Relaxed structures from a DFT study of gaseous AlMe(nBu); name: butyl(methyl)aluminium

They can include metastable forms and fragments. An ion may have rearranged or come apart. Learned potentials proposed many of the starting structures.

The neutral form of AlMe(nBu) (1 Al, 5 C and 12 H atoms, doublet), relaxed in ωB97X-D3(BJ):
18
pbc="F F F"
Al -0.946 1.217 -1.049
C 0.684 1.334 -2.155
H 0.655 0.638 -3.009
H 1.595 1.12 -1.568
H 0.791 2.349 -2.579
C -0.317 -1.651 -0.321
C -0.101 -1.314 1.155
C 0.295 0.144 1.412
C -0.749 1.162 0.92
H -1.224 -1.164 -0.734
H 0.55 -1.356 -0.936
H -0.481 -2.728 -0.475
H 0.684 -1.976 1.559
H -1.021 -1.549 1.719
H 1.267 0.338 0.923
H 0.475 0.269 2.495
H -0.439 2.183 1.221
H -1.717 0.986 1.421

The cation of AlMe(nBu) (1 Al, 5 C and 12 H atoms, charge +1, singlet), relaxed in ωB97X-D3(BJ):
18
pbc="F F F"
Al 0.015 0.908 -0.774
C 0.427 1.267 -2.603
H -0.275 0.755 -3.282
H 1.444 0.919 -2.853
H 0.378 2.347 -2.812
C 0.027 -1.399 -0.271
C -0.284 -1.356 1.23
C 0.097 -0.014 1.871
C -0.429 1.193 1.069
H -0.786 -0.97 -0.914
H 1.032 -0.968 -0.519
H 0.094 -2.418 -0.682
H 0.257 -2.175 1.725
H -1.358 -1.563 1.368
H 1.198 0.045 1.943
H -0.275 0.018 2.906
H -0.029 2.146 1.448
H -1.531 1.267 1.149

The anion of AlMe(nBu) (1 Al, 5 C and 12 H atoms, charge -1, singlet), relaxed in ωB97X-D3(BJ):
18
pbc="F F F"
Al 2.184 -0.111 0.48
C 3.328 -0.936 -1.003
H 2.826 -1.858 -1.366
H 4.354 -1.215 -0.701
H 3.401 -0.253 -1.875
C -2.701 0.189 1.375
C -1.421 -0.246 0.661
C -0.684 0.896 -0.042
C 0.608 0.426 -0.718
H -2.479 0.943 2.151
H -3.207 -0.658 1.869
H -3.419 0.643 0.669
H -0.727 -0.711 1.384
H -1.659 -1.032 -0.082
H -1.392 1.382 -0.749
H -0.44 1.665 0.718
H 1.042 1.255 -1.322
H 0.384 -0.379 -1.45
